Relaxed structures from a DFT study of a Si dangling bond (backed by three Si) near the interface of HfO2 on Si(001)

They can include metastable forms and reference structures, such as a clean host or a free molecule. Learned potentials proposed many of the starting structures, and made any amorphous part.

A reaction's end (ClH4Hf39O90Si104, net moment 1 μB), relaxed in r2SCAN under constraints:
238
Lattice="10.8885 0 0 0 10.8885 0 -0.3885 -0.5417 31.6355" pbc="T T T"
O 1.172 4.226 0.234
O 1.351 9.446 0.18
Si 7.663 8.496 0.375
Si 0.151 10.545 0.397
Si 5.41 10.83 0.375
Si 2.382 3.152 0.538
Si 10.845 5.258 0.63
Si 2.411 8.309 0.703
Si 5.813 5.082 0.794
Si 7.383 3.392 1.175
Si 1.212 1.403 1.677
Si 9.328 9.566 1.719
Si 6.512 1.405 1.896
Si 3.947 4.183 1.934
Si 1.124 6.831 1.95
Si 6.696 6.928 1.9
Si 3.958 9.619 1.851
Si 9.35 4.175 2.043
Si 8.008 0.06 3.144
Si 2.557 0.109 3.163
Si 10.745 2.693 3.195
Si 5.284 8.239 3.235
Si 10.629 8.231 3.214
Si 5.2 2.752 3.308
Si 2.564 5.524 3.273
Si 8.043 5.614 3.345
Si 1.168 9.607 4.519
Si 9.35 1.39 4.567
Si 1.201 4.101 4.573
Si 6.62 4.162 4.585
Si 3.908 6.891 4.619
Si 6.664 9.601 4.564
Si 3.854 1.402 4.655
Si 9.382 6.924 4.708
Si 5.279 0.043 5.942
Si 10.702 0.039 5.937
Si 7.993 2.776 5.925
Si 2.518 8.246 5.931
Si 2.522 2.774 5.996
Si 5.26 5.503 5.972
Si 10.75 5.482 5.957
Si 7.983 8.267 5.997
Si 1.157 1.401 7.318
Si 6.638 1.409 7.311
Si 3.904 4.134 7.342
Si 9.364 4.123 7.293
Si 1.205 6.849 7.328
Si 6.628 6.871 7.319
Si 3.909 9.571 7.296
Si 9.357 9.592 7.35
Si 2.546 0.041 8.646
Si 8.006 5.493 8.641
Si 7.988 0.053 8.706
Si 5.275 2.758 8.685
Si 10.704 2.766 8.677
Si 2.554 5.489 8.714
Si 5.25 8.204 8.674
Si 10.71 8.198 8.688
Si 3.887 1.384 10.033
Si 6.661 4.14 10.009
Si 9.354 6.816 10.048
Si 1.215 9.558 10.02
Si 6.603 9.555 10.047
Si 9.362 1.416 10.051
Si 1.18 4.104 10.062
Si 3.937 6.834 10.07
Si -0.131 0.045 11.37
Si 5.228 0.023 11.405
Si 2.543 2.731 11.425
Si 8.017 2.805 11.382
Si 5.303 5.445 11.413
Si 10.718 5.462 11.432
Si 7.941 8.141 11.388
Si 2.561 8.199 11.399
Si 9.356 9.538 12.615
Si 6.587 1.475 12.662
Si 1.198 1.372 12.825
Si 3.943 4.072 12.768
Si 9.367 4.109 12.827
Si 1.248 6.804 12.759
Si 6.628 6.769 12.84
Si 3.889 9.533 12.81
Si 7.987 0.081 13.843
Si 10.689 8.179 13.981
Si 2.645 5.44 14.146
Si 2.554 0.011 14.217
Si 5.284 2.734 14.181
Si -0.127 2.77 14.201
Si 7.996 5.404 14.248
Si 5.214 8.12 14.165
Si 6.688 9.611 15.179
Si 9.238 1.362 15.331
Si 9.487 6.786 15.445
Si 1.134 9.446 15.438
Si 3.986 1.318 15.603
Si 1.319 4.098 15.575
Si 6.607 4.053 15.671
Si 3.93 6.762 15.675
Si 8.125 8.359 16.449
Si 10.355 -0.246 16.552
Si 1.984 7.65 16.689
Si 5.57 -0.021 16.795
Si 7.685 2.304 16.845
Si 0.348 5.88 16.766
Si 2.94 2.961 16.94
Si 5.14 5.241 17.151
O 9.2 9.519 17.2
O 6.66 1.094 17.371
O 7.013 7.676 17.381
O 4.011 4.074 17.576
O 10.644 0.444 18.028
H 8.406 2.829 18.032
O 5.024 9.865 18.015
H 2.156 8.111 18.086
O 2.465 2.246 18.344
O -0.011 5.42 18.281
O 5.704 5.819 18.595
Hf 5.985 7.941 19.083
Hf 9.294 10.195 19.271
Hf 1.055 1.374 19.498
O 7.734 8.981 19.46
O 1.7 10.256 19.54
O 3.878 7.784 19.607
Hf 3.671 9.912 19.709
O 6.003 3.19 19.771
O 8.537 6.134 19.823
O 8.127 0.825 19.918
O 10.641 2.823 19.852
Hf 10.093 4.824 19.994
O 4.518 0.917 20.089
O 10.173 8.686 20.22
Hf 4.11 3.04 20.298
O 2.568 4.391 20.503
Hf 6.824 4.913 20.476
O 5.448 9.482 20.644
O 8.51 3.728 20.692
O 10.527 0.328 20.774
Hf 6.38 0.466 20.906
O 6.526 7.153 20.909
O 2.197 1.859 21.116
Hf 3.253 6.424 21.079
Hf 8.483 7.795 21.148
O 4.849 4.972 21.179
Hf 9.205 1.948 21.397
O 0.419 5.204 21.512
Hf 0.879 9.511 21.47
O 1.509 7.56 21.562
O 2.953 10.004 21.651
O 7.576 9.838 21.913
O 7.251 1.821 22.178
O 4.355 2.634 22.334
Hf 1.638 3.673 22.269
O 9.161 6.227 22.353
O 4.252 7.452 22.368
O 6.935 4.784 22.548
O -0.223 2.746 22.588
O 10.116 8.617 22.726
Hf 5.663 8.714 22.664
O 5.361 0.074 22.796
Hf 3.327 0.738 22.817
O 3.045 5.209 22.943
Hf 0.182 6.665 22.999
O 9.268 0.66 23.273
Hf 5.063 4.4 23.314
O 7.501 7.919 23.299
O 0.981 10.458 23.306
O 2.065 2.115 23.659
Hf 8.673 9.682 23.69
O 0.86 4.929 24.038
Hf 7.859 5.951 23.98
Hf 0.221 1.359 24.093
Hf 6.743 1.434 24.108
O 1.639 7.587 24.328
O 5.724 5.985 24.446
O 3.229 10.388 24.458
O 6.255 3.251 24.691
O 5.116 8.582 24.679
O 9.948 6.599 24.801
Hf 2.641 5.835 24.935
O 6.889 -0.4 24.979
O 3.76 4.113 25.123
O 8.621 4.406 25.107
O 4.845 1.302 25.202
Hf 1.611 9.435 25.281
O 0.262 2.771 25.542
O 8.251 1.617 25.569
O 9.119 9.496 25.609
O 0.731 0.297 25.805
Hf 10.534 4.703 25.751
Hf 4.765 10.25 25.822
O 7.652 6.926 25.857
Hf 5.679 7.198 26.112
O 3.647 6.779 26.444
Hf 4.451 2.834 26.484
O 1.412 5.558 26.517
Hf 7.694 3.307 26.583
Hf 9.422 7.654 26.57
O 0.429 8.47 26.811
O 3.056 9.381 26.773
Hf 7.927 -0.184 26.944
O 5.856 4.295 26.93
O 6.169 9.081 26.996
Hf 0.395 1.746 27.348
O 2.525 2.677 27.327
O 9.656 3.338 27.341
O 6.652 1.677 27.4
O 9.885 5.892 27.48
O 9.728 0.428 27.747
O 4.401 0.394 27.788
Hf 2.222 6.724 28.039
O 6.109 6.749 28.144
O 8.844 8.825 28.128
O 1.359 0.195 28.513
O 3.594 5.373 28.721
Hf -0.154 9.703 28.674
Hf 3.114 9.945 28.745
O 4.688 2.977 28.786
O 7.721 4.293 28.763
O 6.945 -0.394 28.87
Hf 5.627 4.963 28.89
O 0.524 2.948 29.038
Hf 10.156 4.581 29.01
O 1.648 8.475 29.03
Hf 2.489 3.61 29.117
O 1.158 5.38 29.143
Hf 6.435 8.532 29.128
Hf 5.694 1.171 29.161
O 4.452 8.577 29.256
H 7.761 3.566 29.428
Cl 7.893 1.858 30.343
O 7.546 7.455 30.495
O 10.181 10.213 30.493
O 4.519 0.095 30.576
O 2.726 2.469 30.727
O 5.393 4.876 30.837
O 9.723 5.098 30.869
H 2.659 7.078 31.181
O 6.163 9.166 31.521

A reaction's end (ClH4Hf39O90Si104, net moment 1 μB), relaxed in r2SCAN:
238
Lattice="10.8885 0 0 0 10.8885 0 -0.3885 -0.5417 31.6355" pbc="T T T"
O 1.421 9.432 0.165
O 1.212 4.187 0.315
Si 7.69 8.581 0.361
Si 0.204 10.507 0.396
Si 5.533 0.043 0.464
Si 2.432 3.112 0.544
Si -0.009 5.232 0.647
Si 2.49 8.296 0.674
Si 5.931 4.998 0.751
Si 7.573 3.249 0.968
H 8.335 6.678 1.175
Si 1.283 1.347 1.69
Si 9.396 9.525 1.748
Si 6.893 6.82 1.843
Si 4.068 9.585 1.827
Si 4.046 4.135 1.925
Si 1.205 6.806 1.929
Si 6.646 1.41 2.019
Si 9.414 4.11 2.079
Si 2.63 0.032 3.166
Si 8.12 0.019 3.204
Si 10.822 2.63 3.212
Si 5.397 8.193 3.212
Si 10.691 8.166 3.216
Si 2.647 5.488 3.254
Si 5.253 2.72 3.363
Si 8.067 5.469 3.436
Si 1.23 9.542 4.53
Si 9.449 1.341 4.617
Si 1.282 4.058 4.564
Si 4 6.845 4.603
Si 6.745 9.546 4.577
Si 3.916 1.333 4.661
Si 6.657 4.074 4.693
Si 9.44 6.842 4.701
Si 2.591 8.185 5.929
Si 5.345 -0.02 5.952
Si 10.784 -0.023 5.967
Si 2.587 2.722 5.996
Si 8.064 2.695 5.978
Si -0.07 5.421 5.96
Si 5.305 5.464 6.008
Si 8.05 8.197 6.002
Si 6.692 1.336 7.341
Si 1.226 1.355 7.334
Si 9.427 4.076 7.311
Si 1.267 6.796 7.331
Si 6.687 6.824 7.339
Si 3.964 9.517 7.303
Si 3.952 4.081 7.36
Si 9.418 9.53 7.36
Si 2.605 -0.01 8.657
Si 8.042 -0.017 8.724
Si 5.327 2.705 8.698
Si 10.761 2.716 8.69
Si 2.598 5.436 8.729
Si 8.061 5.443 8.655
Si 10.768 8.141 8.696
Si 5.301 8.157 8.688
Si 3.934 1.338 10.046
Si 6.706 4.094 10.018
Si 1.261 9.514 10.025
Si 9.409 1.367 10.057
Si 1.223 4.059 10.079
Si 3.979 6.79 10.078
Si 9.402 6.771 10.059
Si 6.646 9.504 10.067
Si -0.089 0 11.376
Si 5.268 -0.02 11.419
Si 2.585 2.685 11.435
Si 8.058 2.758 11.388
Si -0.133 5.418 11.445
Si 5.343 5.402 11.418
Si 7.983 8.091 11.4
Si 2.6 8.156 11.405
Si 9.388 9.501 12.62
Si 6.619 1.439 12.671
Si 1.231 1.331 12.832
Si 3.976 4.037 12.774
Si 9.396 4.069 12.834
Si 6.659 6.728 12.847
Si 1.277 6.771 12.766
Si 3.919 9.495 12.819
Si 8.012 0.041 13.847
Si -0.172 8.149 13.988
Si 2.67 5.405 14.145
Si 2.582 -0.027 14.226
Si -0.1 2.729 14.202
Si 5.313 2.702 14.187
Si 5.242 8.082 14.168
Si 8.021 5.364 14.255
Si 6.702 9.583 15.184
Si 9.256 1.331 15.328
Si 9.497 6.764 15.444
Si 1.151 9.42 15.451
Si 4.003 1.298 15.604
Si 1.332 4.073 15.567
Si 6.624 4.028 15.684
Si 3.945 6.732 15.672
Si 8.131 8.332 16.461
Si 10.362 -0.274 16.558
Si 1.998 7.617 16.687
Si 5.579 -0.042 16.796
Si 7.705 2.276 16.845
Si 0.355 5.856 16.754
Si 2.942 2.941 16.934
Si 5.143 5.221 17.155
O 9.207 9.492 17.202
O 6.68 1.065 17.366
O 7.012 7.656 17.387
O 4.012 4.052 17.572
O 10.623 0.439 18.025
H 8.43 2.795 18.03
O 5.016 9.855 18.012
H 2.166 8.066 18.087
O 2.441 2.234 18.327
O -0.023 5.405 18.264
O 5.685 5.821 18.594
Hf 5.96 7.949 19.081
Hf 9.263 10.207 19.271
Hf 1.028 1.381 19.496
O 7.702 8.997 19.452
O 1.672 10.259 19.531
O 3.854 7.798 19.601
Hf 3.645 9.925 19.712
O 10.606 2.826 19.833
O 5.976 3.208 19.767
O 8.512 6.147 19.818
O 8.097 0.837 19.917
Hf 10.059 4.829 19.975
O 4.493 0.93 20.081
O 10.14 8.696 20.213
Hf 4.082 3.062 20.293
O 2.53 4.407 20.489
Hf 6.795 4.928 20.482
O 5.418 9.494 20.645
O 8.48 3.742 20.689
O 10.498 0.338 20.77
Hf 6.35 0.48 20.911
O 6.497 7.166 20.907
O 2.172 1.877 21.101
Hf 3.216 6.44 21.074
O 4.811 4.992 21.166
Hf 8.452 7.81 21.152
Hf 9.17 1.961 21.392
O 0.371 5.222 21.493
Hf 0.843 9.518 21.464
O 1.468 7.572 21.556
O 2.914 10.027 21.648
O 7.545 9.85 21.907
O 7.219 1.842 22.176
O 4.324 2.659 22.321
Hf 1.599 3.696 22.258
O 9.106 6.242 22.358
O 4.214 7.474 22.359
O 6.891 4.806 22.549
O -0.256 2.763 22.57
O 10.064 8.63 22.713
Hf 5.626 8.731 22.668
O 5.328 0.093 22.789
Hf 3.307 0.769 22.801
O 2.997 5.235 22.926
Hf 0.127 6.676 22.993
O 9.225 0.687 23.276
Hf 5.016 4.43 23.315
O 7.457 7.945 23.312
O 0.918 10.449 23.31
O 2.029 2.127 23.633
Hf 8.635 9.703 23.688
O 0.806 4.95 24.016
Hf 7.799 5.973 23.992
Hf 0.186 1.379 24.082
Hf 6.722 1.49 24.119
O 1.58 7.603 24.318
O 5.663 6.019 24.443
O 3.182 10.423 24.439
O 6.194 3.296 24.683
O 5.071 8.598 24.68
O 9.89 6.628 24.799
Hf 2.595 5.857 24.927
O 6.817 -0.357 24.966
O 3.688 4.126 25.096
O 8.562 4.431 25.108
O 4.8 1.344 25.193
Hf 1.548 9.457 25.24
O 0.242 2.794 25.509
O 8.203 1.644 25.588
O 9.015 9.516 25.616
Hf 10.482 4.714 25.738
O 0.686 0.323 25.792
Hf 4.738 10.285 25.78
O 7.582 6.93 25.885
Hf 5.612 7.216 26.14
O 3.593 6.767 26.449
Hf 4.388 2.877 26.48
O 1.368 5.538 26.492
Hf 7.623 3.397 26.64
Hf 9.357 7.666 26.575
O 3.027 9.355 26.705
O 0.327 8.563 26.78
Hf 7.873 -0.089 26.915
O 5.751 4.384 26.883
O 6.114 9.136 27.007
Hf 0.359 1.783 27.334
O 2.444 2.698 27.328
O 9.642 3.321 27.282
O 6.586 1.757 27.395
O 9.863 5.906 27.464
O 4.307 0.425 27.772
O 9.682 0.443 27.754
Hf 2.156 6.617 28.067
O 5.986 6.835 28.197
O 8.781 8.811 28.163
O 1.305 0.189 28.5
O 7.719 4.36 28.584
Hf -0.232 9.714 28.644
Hf 3.001 9.896 28.617
O 4.641 3.014 28.741
O 3.545 5.364 28.776
O 6.954 -0.264 28.863
Hf 5.755 4.95 28.864
Hf 9.941 4.531 28.98
O 1.615 8.42 28.977
Hf 5.558 1.2 29.127
O 0.417 2.929 29.058
Hf 2.403 3.623 29.126
O 1.05 5.326 29.129
Hf 6.446 8.632 29.118
O 4.496 8.854 29.387
O 7.507 7.489 30.495
O 10.181 10.182 30.515
Cl 7.727 2.066 30.611
O 2.705 2.451 30.706
O 4.69 0.37 30.79
O 5.446 4.785 30.813
O 9.722 5.019 30.903
H 2.717 7.061 31.144
O 6.3 9.33 31.532

A reaction's end (ClH4Hf39O90Si104, net moment 1 μB), relaxed in r2SCAN:
238
Lattice="10.8885 0 0 0 10.8885 0 -0.3885 -0.5417 31.6355" pbc="T T T"
O 6.512 9.651 0.017
O 1.374 9.427 0.219
O 1.243 4.328 0.276
Si 7.638 8.452 0.415
Si 0.158 10.516 0.381
Si 5.37 10.782 0.442
Si 2.389 3.185 0.522
Si 10.877 5.335 0.615
Si 7.387 3.264 0.697
Si 5.794 5.064 0.726
Si 2.413 8.273 0.727
Si 1.195 1.41 1.627
Si 9.327 9.546 1.713
Si 9.271 4.136 1.837
Si 6.524 1.425 1.853
Si 3.952 4.189 1.941
Si 6.666 6.876 1.911
Si 3.931 9.585 1.896
Si 1.133 6.831 2.01
Si 2.521 0.113 3.144
Si 8.001 0.061 3.11
Si 10.683 2.703 3.085
Si 5.269 8.208 3.245
Si 10.615 8.234 3.225
Si 5.2 2.74 3.287
Si 2.563 5.51 3.293
Si 8.037 5.541 3.277
Si 9.351 1.387 4.519
Si 1.159 4.071 4.516
Si 1.157 9.605 4.514
Si 6.663 9.588 4.533
Si 3.855 1.384 4.615
Si 6.625 4.133 4.568
Si 3.907 6.869 4.628
Si 9.364 6.866 4.651
Si 5.269 0.025 5.913
Si 10.686 0.041 5.913
Si 2.499 2.757 5.943
Si 7.992 2.752 5.901
Si 10.736 5.457 5.923
Si 2.503 8.238 5.918
Si 7.974 8.233 5.948
Si 5.26 5.48 5.954
Si 1.159 1.382 7.285
Si 6.633 1.383 7.277
Si 3.892 4.104 7.298
Si 9.361 4.1 7.265
Si 1.195 6.824 7.292
Si 6.631 6.847 7.289
Si 3.907 9.551 7.269
Si 9.351 9.562 7.303
Si 2.539 0.024 8.619
Si 10.701 2.75 8.647
Si 8.004 5.475 8.615
Si 5.245 8.183 8.644
Si 7.977 0.024 8.669
Si 5.262 2.736 8.651
Si 2.546 5.468 8.679
Si 10.701 8.18 8.655
Si 3.885 1.36 10
Si 9.36 1.387 10.006
Si 1.179 4.082 10.026
Si 6.653 4.119 9.967
Si 3.932 6.812 10.029
Si 9.354 6.795 10.015
Si 1.21 9.536 9.981
Si 6.6 9.528 10.014
Si -0.139 0.024 11.336
Si 8.009 2.785 11.341
Si 5.219 -0.003 11.378
Si 2.537 2.711 11.395
Si 5.298 5.431 11.376
Si 10.715 5.444 11.403
Si 7.939 8.123 11.361
Si 2.554 8.182 11.363
Si 6.583 1.451 12.617
Si 9.358 9.516 12.585
Si 3.939 4.057 12.72
Si 1.244 6.791 12.72
Si 1.191 1.347 12.787
Si 9.362 4.084 12.786
Si 6.623 6.753 12.802
Si 3.879 9.508 12.78
Si 7.987 0.068 13.815
Si 10.686 8.164 13.962
Si 5.273 2.715 14.132
Si 2.645 5.434 14.1
Si 5.211 8.104 14.141
Si 2.536 -0.014 14.19
Si -0.135 2.746 14.167
Si 7.991 5.389 14.208
Si 6.675 9.611 15.14
Si 9.239 1.34 15.309
Si 9.467 6.777 15.411
Si 1.119 9.431 15.429
Si 3.963 1.317 15.546
Si 1.306 4.105 15.505
Si 6.596 4.036 15.606
Si 3.923 6.741 15.643
Si 8.094 8.349 16.437
Si 10.319 -0.283 16.56
Si 0.338 5.873 16.731
Si 1.983 7.634 16.667
Si 5.545 -0.008 16.751
Si 7.678 2.306 16.801
Si 2.902 2.963 16.885
Si 5.14 5.209 17.108
O 9.166 9.488 17.179
O 6.627 1.119 17.314
O 6.947 7.645 17.299
O 4.019 4.025 17.534
O 4.99 9.886 17.934
O 10.586 0.409 18.02
H 8.37 2.847 17.995
H 2.172 8.068 18.068
O -0.005 5.396 18.228
O 2.336 2.293 18.253
O 5.734 5.742 18.532
Hf 5.987 7.965 19.06
Hf 9.238 10.199 19.315
O 7.745 8.927 19.382
Hf 1.011 1.368 19.469
O 1.682 10.263 19.517
O 3.92 7.856 19.564
Hf 3.684 9.967 19.696
O 10.58 2.802 19.772
O 8.581 6.099 19.83
O 8.087 0.863 19.871
O 4.345 1.028 19.914
O 5.994 2.98 20.023
Hf 10.12 4.816 19.978
Hf 3.963 3.132 20.245
O 10.137 8.701 20.283
O 2.497 4.516 20.485
Hf 6.851 4.912 20.467
O 5.517 9.683 20.585
O 8.522 3.733 20.678
O 10.498 0.338 20.771
Hf 6.254 0.854 20.771
O 6.539 7.09 20.758
O 2.108 1.933 21.064
O 4.833 5.019 21.06
Hf 3.347 6.58 21.14
Hf 8.414 7.818 21.179
Hf 9.222 1.958 21.394
O 0.361 5.237 21.539
Hf 0.872 9.529 21.469
O 1.537 7.598 21.569
O 2.965 10.022 21.614
O 7.666 9.832 21.856
O 7.317 1.89 22.185
O 4.08 2.824 22.253
Hf 1.67 3.775 22.297
O 4.434 7.641 22.319
O 9.152 6.301 22.405
O 6.919 4.887 22.504
O 5.251 0.396 22.628
O -0.208 2.783 22.553
Hf 3.204 0.801 22.759
O 10.206 8.686 22.827
Hf 5.733 9.068 22.751
O 3.047 5.403 22.922
Hf 0.172 6.716 23.008
O 1.101 -0.277 23.23
Hf 5.029 4.494 23.236
O 7.451 7.924 23.249
O 9.259 0.717 23.364
O 2.056 2.215 23.675
Hf 8.652 9.71 23.727
Hf 7.862 5.965 24.024
Hf 0.227 1.431 24.087
Hf 6.808 1.448 24.107
O 0.875 4.991 24.054
O 1.643 7.689 24.332
O 5.991 3.21 24.43
O 6.729 10.315 24.401
O 3.307 -0.311 24.497
O 5.747 5.968 24.498
O 5.004 8.567 24.745
O 9.948 6.602 24.844
Hf 2.629 5.953 24.948
O 3.687 4.212 25.058
O 8.567 4.367 25.195
Hf 1.678 9.512 25.29
O 0.286 2.809 25.54
O 5.158 1.272 25.561
O 8.049 1.481 25.726
O 8.916 9.544 25.7
O 0.737 0.327 25.773
Hf 10.528 4.738 25.8
O 7.665 6.988 25.848
Hf 4.791 10.233 25.913
Hf 5.685 7.218 26.094
Hf 4.439 2.962 26.362
O 1.42 5.61 26.528
O 3.664 6.814 26.467
Hf 9.423 7.669 26.612
Hf 7.814 3.274 26.847
O 0.383 8.604 26.764
O 3.073 9.446 26.802
O 5.951 4.2 26.877
O 6.264 9.179 27.025
Hf 8.048 -0.165 27.274
O 2.593 2.634 27.279
Hf 0.522 1.774 27.353
O 9.781 3.299 27.358
O 9.896 5.885 27.532
O 9.86 0.427 27.828
O 4.509 0.297 27.939
O 7.078 1.669 27.927
Hf 2.291 6.625 28.11
O 6.14 6.734 28.109
O 8.895 8.842 28.212
O 1.455 0.173 28.556
O 3.705 5.301 28.634
O 4.764 2.945 28.749
O 7.815 4.341 28.703
Hf -0.044 9.666 28.676
Hf 3.162 9.908 28.832
Hf 5.861 4.888 28.871
O 0.672 2.946 28.994
O 1.69 8.429 29.029
Hf 2.59 3.602 29.096
Hf 10.068 4.46 29.125
O 6.982 -0.441 29.169
O 1.234 5.311 29.174
Hf 6.438 8.479 29.154
Hf 5.684 1.16 29.261
O 4.473 8.49 29.3
Cl 9.29 2.349 30.548
O 7.491 7.4 30.541
O 10.195 10.132 30.491
O 4.441 0.014 30.66
O 2.804 2.5 30.761
O 5.341 4.929 30.798
H 6.66 2.367 30.869
O 9.879 5.399 30.894
H 2.669 7.029 31.22

A reaction's end (ClH4Hf39O90Si104, net moment 1 μB), relaxed in r2SCAN:
238
Lattice="10.8885 0 0 0 10.8885 0 -0.3885 -0.5417 31.6355" pbc="T T T"
O 1.38 9.369 0.199
O 1.186 4.164 0.297
Si 7.675 8.424 0.367
Si 0.192 10.483 0.393
Si 5.371 10.721 0.419
Si 2.413 3.096 0.523
Si 7.472 3.088 0.59
Si 10.856 5.202 0.648
Si 5.884 5.065 0.717
Si 2.424 8.216 0.701
Si 1.242 1.341 1.666
Si 9.358 9.5 1.696
Si 6.58 1.326 1.841
Si 4.022 4.116 1.888
Si 6.747 6.858 1.908
Si 3.95 9.514 1.884
Si 9.293 4.103 1.997
Si 1.157 6.749 1.977
Si 8.048 -0.006 3.122
Si 10.733 2.635 3.139
Si 2.563 0.036 3.164
Si 5.303 8.154 3.238
Si 10.65 8.165 3.201
Si 5.261 2.676 3.256
Si 2.623 5.446 3.257
Si 8.05 5.525 3.342
Si 9.381 1.326 4.548
Si 1.221 4.034 4.528
Si 1.178 9.541 4.518
Si 6.696 9.534 4.538
Si 3.904 1.336 4.606
Si 6.637 4.08 4.583
Si 3.934 6.818 4.62
Si 9.413 6.841 4.679
Si 5.31 -0.021 5.914
Si 10.72 -0.022 5.926
Si 2.552 2.705 5.945
Si 8.024 2.706 5.908
Si 10.784 5.414 5.93
Si 2.536 8.182 5.916
Si 5.281 5.429 5.96
Si 8.007 8.192 5.964
Si 1.189 1.343 7.286
Si 6.658 1.347 7.289
Si 3.914 4.068 7.317
Si 9.389 4.066 7.267
Si 1.223 6.79 7.309
Si 6.651 6.807 7.293
Si 3.93 9.516 7.268
Si 9.373 9.527 7.326
Si 2.568 -0.013 8.618
Si 10.731 2.712 8.644
Si 8.031 5.438 8.614
Si 5.269 8.148 8.642
Si 8.003 -0.009 8.68
Si 5.29 2.699 8.658
Si 2.57 5.432 8.69
Si 10.727 8.142 8.665
Si 3.901 1.333 10.008
Si 9.379 1.366 10.014
Si 1.192 4.056 10.036
Si 6.674 4.095 9.976
Si 3.95 6.79 10.039
Si 9.367 6.768 10.024
Si 1.229 9.513 9.989
Si 6.613 9.503 10.021
Si -0.118 0.002 11.337
Si 8.029 2.76 11.345
Si 5.237 -0.027 11.38
Si 2.554 2.685 11.395
Si 5.318 5.407 11.377
Si 10.731 5.419 11.406
Si 7.955 8.098 11.361
Si 2.574 8.16 11.367
Si 6.592 1.436 12.625
Si 9.365 9.504 12.586
Si 3.948 4.042 12.725
Si 1.251 6.779 12.725
Si 1.204 1.333 12.794
Si 9.374 4.069 12.795
Si 6.634 6.737 12.808
Si 3.892 9.494 12.79
Si 7.996 0.053 13.808
Si 10.696 8.154 13.958
Si 5.28 2.702 14.133
Si 2.654 5.421 14.095
Si 5.226 8.091 14.142
Si 2.551 -0.024 14.193
Si -0.119 2.733 14.169
Si 8.004 5.376 14.208
Si 6.69 9.6 15.15
Si 9.246 1.326 15.303
Si 9.477 6.771 15.412
Si 1.127 9.424 15.43
Si 1.318 4.098 15.515
Si 3.97 1.309 15.563
Si 6.603 4.027 15.609
Si 3.929 6.73 15.64
Si 8.115 8.344 16.432
Si 10.331 10.604 16.556
Si 5.557 -0.013 16.749
Si 0.345 5.87 16.721
Si 1.989 7.625 16.661
Si 7.688 2.296 16.792
Si 2.914 2.963 16.89
Si 5.146 5.206 17.104
O 9.183 9.487 17.193
O 6.641 1.109 17.326
O 6.975 7.648 17.318
O 4.031 4.022 17.561
O 10.588 0.429 18.017
H 8.387 2.84 17.982
O 5.002 9.889 17.954
H 2.171 8.06 18.063
O -0.011 5.416 18.228
O 2.35 2.319 18.281
O 5.734 5.757 18.53
Hf 5.972 7.995 19.031
Hf 9.227 10.229 19.303
O 7.716 8.978 19.393
Hf 0.995 1.396 19.46
O 1.67 10.291 19.531
O 3.906 7.883 19.57
Hf 3.673 9.994 19.698
O 10.572 2.837 19.778
O 8.573 6.145 19.835
O 8.082 0.896 19.871
O 4.33 1.055 19.921
O 5.973 3.011 20.02
Hf 10.11 4.856 19.97
Hf 3.942 3.162 20.212
O 10.113 8.739 20.294
Hf 6.827 4.949 20.441
O 2.479 4.549 20.481
O 5.487 9.717 20.611
O 8.502 3.772 20.657
O 6.515 7.123 20.74
O 10.484 0.374 20.773
Hf 6.245 0.883 20.765
O 2.087 1.963 21.067
O 4.813 5.053 21.051
Hf 3.337 6.612 21.135
Hf 8.381 7.848 21.163
Hf 9.206 2.002 21.379
O 0.346 5.278 21.54
Hf 0.857 9.576 21.471
O 1.522 7.642 21.573
O 2.95 10.065 21.627
O 7.624 9.897 21.87
O 7.302 1.934 22.174
O 4.054 2.868 22.242
Hf 1.657 3.809 22.283
O 4.418 7.669 22.323
O 9.138 6.35 22.404
O 6.899 4.94 22.488
O 5.237 0.455 22.638
O -0.227 2.826 22.552
Hf 3.19 0.86 22.746
O 10.188 8.736 22.841
Hf 5.697 9.114 22.751
O 3.035 5.43 22.93
Hf 0.161 6.767 22.997
O 1.077 -0.241 23.249
Hf 5.018 4.522 23.225
O 7.418 7.967 23.234
O 9.232 0.765 23.368
O 2.035 2.26 23.679
Hf 8.624 9.759 23.706
Hf 7.834 6.014 24.004
Hf 0.205 1.478 24.083
Hf 6.776 1.485 24.084
O 0.861 5.039 24.055
O 1.638 7.728 24.342
O 6.009 3.256 24.407
O 6.688 10.353 24.422
O 3.289 -0.253 24.497
O 5.718 6.005 24.496
O 9.932 6.658 24.832
O 4.96 8.604 24.75
Hf 2.618 5.985 24.948
O 3.668 4.235 25.089
O 8.548 4.426 25.191
Hf 1.656 9.572 25.271
O 0.242 2.859 25.536
O 5.121 1.334 25.57
O 8.017 1.521 25.726
O 8.88 9.613 25.692
O 0.707 0.389 25.79
Hf 10.513 4.801 25.765
O 7.644 7.044 25.83
Hf 4.765 10.281 25.909
Hf 5.666 7.262 26.085
Hf 4.378 2.983 26.415
O 1.404 5.66 26.538
O 3.657 6.829 26.488
Hf 9.398 7.761 26.569
O 0.352 8.683 26.74
Hf 7.779 3.301 26.809
O 3.046 9.485 26.792
O 5.925 4.216 26.869
O 6.231 9.208 27.032
Hf 8.003 -0.127 27.276
O 2.486 2.704 27.322
O 9.752 3.374 27.348
Hf 0.464 1.825 27.357
O 9.879 5.979 27.507
O 4.462 0.349 27.944
O 9.804 0.496 27.863
O 7.043 1.705 27.933
Hf 2.311 6.682 28.113
O 6.122 6.746 28.101
O 8.879 8.897 28.2
O 1.425 0.223 28.54
O 4.707 2.979 28.715
O 7.804 4.341 28.713
O 3.66 5.322 28.707
Hf -0.066 9.713 28.663
Hf 3.135 9.95 28.83
Hf 5.84 4.903 28.852
Hf 10.054 4.608 29.023
O 1.65 8.468 29.013
O 0.518 2.978 29.084
Hf 2.491 3.637 29.128
O 6.928 -0.425 29.16
O 1.176 5.371 29.164
O 4.406 8.468 29.237
Hf 6.387 8.495 29.158
Hf 5.658 1.198 29.28
O 7.529 7.394 30.484
O 10.241 10.174 30.504
O 4.411 -0.041 30.649
O 2.765 2.455 30.72
Cl 8.59 1.914 30.836
O 5.415 4.928 30.8
O 9.777 5.156 30.92
H 5.976 2.309 31.07
H 2.681 6.995 31.179
O 6.107 9.036 31.578
